Relaxed surfaces of CsITe8Zr12Si12Se4 (Cmmm)

Miller indices refer to the conventional cell with roughly a = 5.2 Å, b = 64.1 Å, c = 5.2 Å. A slab's termination, or an adsorbate's site, needn't be the most stable one. Unless it was free, the lattice is the bulk crystal's, which may come from another functional.

A (061) slab (3 Cs, 3 I, 12 Se, 36 Si, 24 Te and 36 Zr atoms), relaxed in r2SCAN+rVV10 with the first 44 atoms held:
114
Lattice="5.1622 0 0 -2.5811 35.5931 0 0 0 30.2768" pbc="T T F"
Zr 2.581 1.322 12.654
Zr 2.581 6.874 12.838
Se 0 12.793 12.844
Te 2.581 30.7 12.791
Si 1.291 9.374 13.063
Si 3.872 9.374 13.063
Se 0 5.954 13.282
Zr 2.581 11.873 13.289
Te 0 23.64 13.336
Zr 2.581 17.425 13.473
Si -1.291 19.905 13.708
Si 1.291 19.905 13.708
Zr 2.581 22.389 13.941
Te 0 16.207 14.061
I 0 27.732 14.225
Te 2.581 3.663 14.39
Zr 2.581 33.075 14.51
Si -1.291 35.558 14.743
Si 1.291 35.558 14.743
Zr 0 2.445 14.978
Te 0 31.823 15.115
Zr 0 7.997 15.162
Se 2.581 13.916 15.168
Si 1.291 10.497 15.387
Si 3.872 10.497 15.387
Se 2.581 7.077 15.606
Zr 0 12.996 15.613
Te 2.581 24.763 15.66
Zr 0 18.548 15.797
Si -1.291 21.028 16.031
Si 1.291 21.028 16.031
Zr 0 23.51 16.266
Te 2.581 17.33 16.386
Cs 2.581 28.855 16.549
Te 0 4.787 16.713
Zr 0 34.2 16.833
Si 1.29 1.089 17.067
Si 3.872 1.089 17.067
Zr 2.581 3.568 17.302
Te 2.581 32.946 17.439
Zr 2.581 9.12 17.486
Se 0 15.039 17.492
Si 1.291 11.62 17.711
Si 3.872 11.62 17.711
Se 0 10.459 8.238
Se 0 4.012 8.32
Si 1.294 7.161 8.527
Si 3.868 7.161 8.527
Te 0 20.973 8.494
Zr 2.581 4.7 8.557
Te 0 14.242 8.747
Zr 2.581 9.625 8.784
Zr 2.581 15.338 9.006
Si 1.301 17.709 9.156
Si 3.861 17.709 9.156
Zr 2.581 20.151 9.342
Te 2.581 1.327 9.481
I 0 24.721 9.618
Te 0 29.984 9.681
Zr 2.581 31.082 10.037
Si -1.275 33.454 10.175
Si 1.275 33.454 10.175
Zr 0 0.271 10.334
Se 2.581 11.712 10.492
Zr 0 5.745 10.596
Si 1.3 8.242 10.775
Si 3.862 8.242 10.775
Zr 0 10.766 10.965
Te 2.581 22.472 11
Se 2.581 4.764 11.107
Zr 0 16.288 11.129
Si -1.302 18.782 11.402
Si 1.302 18.782 11.402
Zr 0 21.282 11.547
Cs 2.581 26.585 11.641
Te 2.581 15.001 11.765
Te 0 2.56 12.031
Zr 0 31.993 12.15
Si -1.318 34.461 12.422
Si 1.318 34.461 12.422
Se 0 8.168 17.93
Zr 2.581 14.081 17.911
Te 0 26.016 17.953
Zr 2.581 19.654 18.184
Si -1.268 22.141 18.339
Si 1.268 22.141 18.339
Zr 2.581 24.627 18.603
Te 0 18.406 18.795
Te 2.581 6.023 18.977
Zr 2.581 35.362 19.207
I 0 29.746 19.31
Si 1.303 2.252 19.382
Si 3.859 2.252 19.382
Zr 0 4.775 19.618
Zr 0 10.156 19.706
Te 0 34.115 19.809
Si 1.298 12.622 19.987
Si 3.865 12.622 19.987
Zr 0 15.039 20.03
Se 2.581 15.762 20.23
Se 2.581 9.369 20.259
Zr 0 20.799 20.427
Si -1.3 23.205 20.566
Si 1.3 23.205 20.566
Zr 0 25.593 20.7
Te 2.581 19.776 21.208
Te 2.581 26.561 21.246
Cs 2.581 31.415 21.235
Zr 2.581 0.939 21.458
Si 1.298 3.365 21.606
Si 3.865 3.365 21.606
Zr 2.581 5.765 21.736
Te 0 6.937 21.937
Te 2.581 35.441 22.249

A (150) slab (3 Cs, 3 I, 12 Se, 36 Si, 24 Te and 36 Zr atoms), relaxed in r2SCAN+rVV10 with the first 50 atoms held:
114
Lattice="5.1622 0 0 0 34.5483 0 0 0 31.24" pbc="T T F"
Zr 2.581 31.163 12.671
Zr 0 11.197 12.979
Te 0 24.988 12.967
Si 1.29 28.702 13.072
Si 3.872 28.702 13.072
Te 0 32.454 13.191
Te 2.581 4.987 13.26
Si 1.29 8.738 13.38
Si 3.872 8.738 13.38
Te 2.581 12.452 13.484
Zr 2.581 26.244 13.473
Zr 0 6.276 13.779
Zr 2.581 20.717 14.03
I 2.581 0.964 14.423
Se 0 14.812 14.434
Si 1.291 18.238 14.423
Si 3.872 18.238 14.423
Se 0 21.665 14.411
Zr 2.581 15.76 14.816
Zr 0 30.201 15.066
Zr 2.581 10.233 15.373
Te 2.581 24.025 15.362
Si 1.29 27.738 15.466
Si 3.872 27.738 15.466
Te 2.581 31.49 15.586
Te 0 4.022 15.654
Si 1.29 7.774 15.774
Si 3.872 7.774 15.774
Te 0 11.488 15.878
Zr 0 25.28 15.867
Zr 2.581 5.314 16.175
Zr 0 19.753 16.424
Cs 0 0 16.817
Se 2.581 13.848 16.829
Si 1.291 17.274 16.817
Si 3.872 17.274 16.817
Se 2.581 20.701 16.806
Zr 0 14.796 17.21
Zr 2.581 29.234 17.46
Zr 0 9.268 17.767
Te 0 23.06 17.756
Si 1.29 26.774 17.86
Si 3.872 26.774 17.86
Te 2.581 3.058 18.049
Te 0 30.526 17.98
Si 1.29 6.81 18.168
Si 3.872 6.81 18.168
Te 2.581 10.523 18.272
Zr 2.581 24.316 18.262
Zr 0 4.347 18.568
Te 2.581 14.243 8.142
Te 2.581 7.373 8.241
Zr 0 13.091 8.416
Si 1.279 10.712 8.697
Si 3.883 10.712 8.697
Zr 0 8.269 9.024
Se 0 23.238 9.331
I 2.581 3.684 9.638
Se 0 16.807 9.635
Zr 2.581 22.549 9.602
Si 1.291 20.1 9.735
Si 3.872 20.1 9.735
Zr 2.581 17.634 10.138
Te 2.581 32.992 10.062
Te 2.581 26.042 10.328
Zr 0 31.911 10.466
Zr 2.581 12.241 10.585
Te 0 6.041 10.831
Si 1.308 29.563 10.768
Si 3.854 29.563 10.768
Si 1.283 9.742 10.997
Si 3.879 9.742 10.997
Zr 0 27.16 11.102
Te 0 13.543 11.153
Zr 2.581 7.244 11.303
Zr 0 21.66 11.708
Cs 0 1.947 11.763
Se 2.581 15.739 12.031
Si 1.304 19.188 12.048
Si 3.858 19.188 12.048
Se 2.581 22.689 12.148
Zr 0 16.684 12.414
Zr 2.581 18.825 18.826
Se 0 12.823 19.091
Si 1.278 16.324 19.191
Si 3.884 16.324 19.191
Se 0 19.774 19.211
Zr 2.581 13.85 19.532
I 2.581 33.903 19.631
Zr 0 28.238 19.905
Zr 2.581 8.347 20.139
Te 2.581 21.983 20.108
Si 1.304 25.773 20.248
Si 3.859 25.773 20.248
Te 2.581 29.527 20.421
Si 1.271 5.939 20.467
Si 3.892 5.939 20.467
Zr 0 23.273 20.656
Zr 2.581 3.582 20.782
Te 0 9.468 20.914
Zr 0 17.873 21.101
Te 0 2.618 21.335
Si 1.29 15.41 21.505
Si 3.872 15.41 21.505
Zr 0 12.959 21.637
Se 2.581 18.702 21.604
Cs 0 32.326 21.641
Se 2.581 12.272 21.912
Zr 2.581 27.227 22.228
Si 1.296 24.819 22.543
Si 3.866 24.819 22.543
Zr 2.581 22.438 22.843
Te 0 28.37 22.944
Te 0 21.287 23.127

A (150) slab (5 Cs, 5 I, 20 Se, 60 Si, 40 Te and 60 Zr atoms), relaxed in r2SCAN+rVV10 with the first 50 atoms held:
190
Lattice="5.1622 0 0 0 34.5483 0 0 0 40.817" pbc="T T F"
Zr 2.581 29.234 17.46
Zr 0 9.268 17.767
Te 0 23.06 17.756
Si 1.29 26.774 17.86
Si 3.872 26.774 17.86
Te 2.581 3.058 18.049
Te 0 30.526 17.98
Si 1.29 6.81 18.168
Si 3.872 6.81 18.168
Te 2.581 10.523 18.272
Zr 2.581 24.316 18.262
Zr 0 4.347 18.568
Zr 2.581 18.789 18.818
Se 0 12.884 19.223
Si 1.291 16.31 19.211
Si 3.872 16.31 19.211
Se 0 19.736 19.2
I 2.581 33.584 19.211
Zr 2.581 13.831 19.604
Zr 0 28.273 19.855
Zr 2.581 8.304 20.161
Te 2.581 22.097 20.15
Si 1.29 25.81 20.254
Si 3.872 25.81 20.254
Te 0 2.094 20.443
Te 2.581 29.562 20.374
Si 1.29 5.846 20.562
Si 3.872 5.846 20.562
Te 0 9.56 20.667
Zr 0 23.352 20.656
Zr 2.581 3.386 20.963
Zr 0 17.824 21.212
Se 2.581 11.919 21.617
Si 1.291 15.346 21.606
Si 3.872 15.346 21.606
Se 2.581 18.772 21.594
Cs 0 32.62 21.606
Zr 0 12.867 21.999
Zr 2.581 27.306 22.248
Te 0 21.132 22.544
Zr 0 7.34 22.556
Si 1.29 24.846 22.649
Si 3.872 24.846 22.649
Te 2.581 1.13 22.837
Te 0 28.598 22.768
Si 1.29 4.882 22.957
Si 3.872 4.882 22.957
Te 2.581 8.595 23.061
Zr 2.581 22.387 23.05
Zr 0 2.419 23.356
Te 2.581 7.786 8.168
Te 2.581 14.69 8.296
Zr 0 13.57 8.599
Si 1.29 11.145 8.771
Si 3.873 11.145 8.771
Zr 0 8.666 8.985
Se 0 23.145 9.409
I 2.581 4.056 9.495
Se 0 16.659 9.633
Zr 2.581 22.424 9.656
Si 1.279 19.985 9.793
Si 3.883 19.985 9.793
Te 2.581 32.861 9.91
Zr 2.581 17.503 10.159
Te 2.581 25.962 10.293
Zr 0 31.836 10.416
Te 0 6.35 10.707
Zr 2.581 12.559 10.743
Si 1.316 29.484 10.75
Si 3.846 29.484 10.75
Si 1.285 10.032 11.015
Si 3.877 10.032 11.015
Zr 0 27.093 11.067
Zr 2.581 7.506 11.219
Te 0 13.708 11.352
Cs 0 2.147 11.511
Zr 0 21.56 11.776
Se 2.581 15.674 12.096
Si 1.303 19.096 12.097
Si 3.86 19.096 12.097
Se 2.581 22.575 12.202
Zr 0 16.615 12.486
Zr 2.581 31.101 12.594
Te 0 24.913 12.923
Si 1.262 28.639 13.049
Si 3.9 28.639 13.049
Te 2.581 5.181 13.147
Zr 0 11.357 13.1
Te 0 32.524 13.098
Si 1.288 8.877 13.36
Si 3.874 8.877 13.36
Zr 2.581 26.186 13.397
Te 2.581 12.571 13.63
Zr 0 6.402 13.674
I 2.581 0.999 14.044
Zr 2.581 20.623 14.131
Se 0 14.776 14.543
Si 1.293 18.161 14.476
Si 3.869 18.161 14.476
Se 0 21.613 14.496
Zr 2.581 15.698 14.885
Zr 0 30.176 15.041
Zr 2.581 10.285 15.402
Te 2.581 24.038 15.373
Si 1.301 27.713 15.452
Si 3.861 27.713 15.452
Te 2.581 31.488 15.52
Te 0 4.09 15.581
Si 1.291 7.816 15.747
Si 3.871 7.816 15.747
Zr 0 25.271 15.854
Te 0 11.52 15.969
Zr 2.581 5.353 16.127
Zr 0 19.709 16.459
Cs 0 0.089 16.663
Se 2.581 13.83 16.885
Si 1.29 17.245 16.853
Si 3.872 17.245 16.853
Se 2.581 20.68 16.851
Zr 0 14.778 17.262
Zr 2.581 16.878 23.556
Se 0 17.825 23.934
Se 0 10.977 23.967
Si 1.291 14.411 23.965
Si 3.871 14.411 23.965
I 2.581 31.596 24.159
Zr 2.581 11.947 24.359
Zr 0 26.294 24.69
Te 2.581 20.134 24.845
Zr 2.581 6.385 24.963
Si 1.289 23.834 25.07
Si 3.873 23.834 25.07
Te 0 0.172 25.297
Te 2.581 27.555 25.251
Si 1.28 3.943 25.365
Si 3.882 3.943 25.365
Te 0 7.618 25.446
Zr 0 21.361 25.409
Zr 2.581 1.482 25.776
Zr 0 15.957 25.934
Se 2.581 10.043 26.323
Si 1.288 13.495 26.343
Si 3.875 13.495 26.343
Se 2.581 16.88 26.277
Zr 0 11.032 26.689
Cs 0 30.524 26.674
Zr 2.581 25.232 27.132
Te 0 19.08 27.187
Zr 0 5.467 27.42
Si 1.29 22.759 27.45
Si 3.872 22.759 27.45
Zr 2.581 20.282 27.712
Te 0 26.47 27.704
Te 2.581 33.673 27.704
Si 1.319 3.017 27.767
Si 3.843 3.017 27.767
Te 2.581 6.738 27.897
Zr 0 0.563 28.217
Zr 2.581 15.038 28.333
Se 0 9.081 28.618
Si 1.279 12.559 28.723
Si 3.884 12.559 28.723
Se 0 15.981 28.728
Zr 2.581 10.096 29.044
Te 2.581 17.943 29.473
I 2.581 29.915 29.487
Zr 0 24.093 29.565
Zr 2.581 4.557 29.752
Si 1.304 21.609 29.8
Si 3.858 21.609 29.8
Si 1.266 2.161 30.064
Si 3.896 2.161 30.064
Zr 0 19.081 30.075
Te 2.581 25.344 30.125
Zr 2.581 34.348 30.403
Te 0 5.686 30.526
Zr 0 14.15 30.663
Si 1.302 11.67 31.028
Si 3.86 11.67 31.028
Te 0 33.419 31.01
Zr 0 9.233 31.163
Se 2.581 14.997 31.194
Se 2.581 8.512 31.411
Cs 0 28.137 31.35
Zr 2.581 22.946 31.841
Si 1.295 20.507 32.039
Si 3.867 20.507 32.039
Zr 2.581 18.066 32.224
Te 0 16.957 32.551
Te 0 24.07 32.602

A (170) slab (3 Cs, 3 I, 12 Se, 36 Si, 24 Te and 36 Zr atoms), relaxed in r2SCAN+rVV10 with the first 38 atoms held:
114
Lattice="5.1622 0 0 0 36.7896 0 0 0 28.8804" pbc="T T F"
Te 0 4.14 12.687
Te 0 25.277 12.751
Se 0 14.996 12.881
Zr 2.581 10.334 13.216
Zr 2.581 20.904 13.249
Cs 0 0 13.316
Si 1.29 7.844 13.294
Si 3.872 7.844 13.294
Si 1.291 18.395 13.316
Si 3.872 18.395 13.316
Si 1.29 28.946 13.338
Si 3.872 28.946 13.338
Zr 2.581 31.437 13.261
Zr 2.581 5.352 13.371
Zr 2.581 15.886 13.383
Zr 2.581 26.456 13.416
Se 0 21.793 13.751
Te 0 11.513 13.881
Te 0 32.65 13.945
Te 2.581 2.872 14.935
Te 2.581 24.01 15
Se 2.581 13.728 15.13
Si 1.29 6.576 15.542
Si 3.872 6.576 15.542
Zr 0 9.066 15.464
Zr 0 19.636 15.497
Zr 0 30.172 15.511
Zr 0 4.082 15.618
Zr 0 14.619 15.632
Si 1.291 17.127 15.564
Si 3.872 17.127 15.564
Si 1.29 27.678 15.587
Si 3.872 27.678 15.587
I 2.581 35.522 15.564
Zr 0 25.188 15.665
Se 2.581 20.526 15.999
Te 2.581 10.244 16.129
Te 2.581 31.382 16.194
Te 0 6.859 8.047
Te 0 28.022 8.093
Se 0 17.582 8.432
Te 0 34.797 8.481
Te 0 13.792 8.662
Cs 0 2.811 8.786
Zr 2.581 7.895 8.906
Si 1.296 10.306 8.891
Si 3.867 10.306 8.891
Zr 2.581 12.688 8.874
Si 1.29 20.839 8.912
Si 3.872 20.839 8.912
Se 0 23.992 8.891
Zr 2.581 28.992 8.939
Si 1.282 31.403 8.949
Si 3.88 31.403 8.949
Zr 2.581 18.377 9.03
Zr 2.581 33.795 8.967
Zr 2.581 23.262 9.067
Te 2.581 5.405 10.407
Te 2.581 26.499 10.416
I 2.581 1.045 10.617
Se 2.581 16.201 10.608
Zr 0 11.617 10.946
Zr 0 32.698 10.999
Zr 0 6.629 11.083
Si 1.307 9.107 11.059
Si 3.855 9.107 11.059
Zr 0 17.125 11.139
Si 1.302 19.648 11.102
Si 3.86 19.648 11.102
Zr 0 22.138 11.064
Zr 0 27.709 11.104
Si 1.313 30.201 11.106
Si 3.849 30.201 11.106
Te 2.581 12.846 11.647
Se 2.581 23.084 11.617
Te 2.581 34.042 11.736
Te 0 1.471 17.162
Te 0 22.666 17.215
Se 0 12.44 17.264
Zr 2.581 18.399 17.742
Si 1.269 5.314 17.776
Si 3.893 5.314 17.776
Zr 2.581 7.81 17.775
Zr 2.581 13.386 17.818
Si 1.279 15.875 17.779
Si 3.883 15.875 17.779
Si 1.279 26.413 17.817
Si 3.883 26.413 17.817
Zr 2.581 28.917 17.83
Zr 2.581 2.807 17.887
Zr 2.581 23.909 17.932
Cs 0 34.182 18.069
Se 0 19.32 18.272
Te 0 9.024 18.46
Te 0 30.07 18.451
Zr 0 12.263 19.815
Zr 0 1.746 19.922
Si 1.299 4.124 19.939
Si 3.863 4.124 19.939
Zr 0 6.534 19.939
Zr 0 17.147 19.851
Se 2.581 11.529 19.984
Si 1.291 14.685 19.97
Si 3.871 14.685 19.97
Zr 0 22.826 19.991
Si 1.28 25.202 19.992
Si 3.883 25.202 19.992
Zr 0 27.65 19.959
I 2.581 32.21 19.979
Te 2.581 0.64 20.237
Te 2.581 21.72 20.184
Se 2.581 17.94 20.448
Te 2.581 7.502 20.784
Te 2.581 28.412 20.859
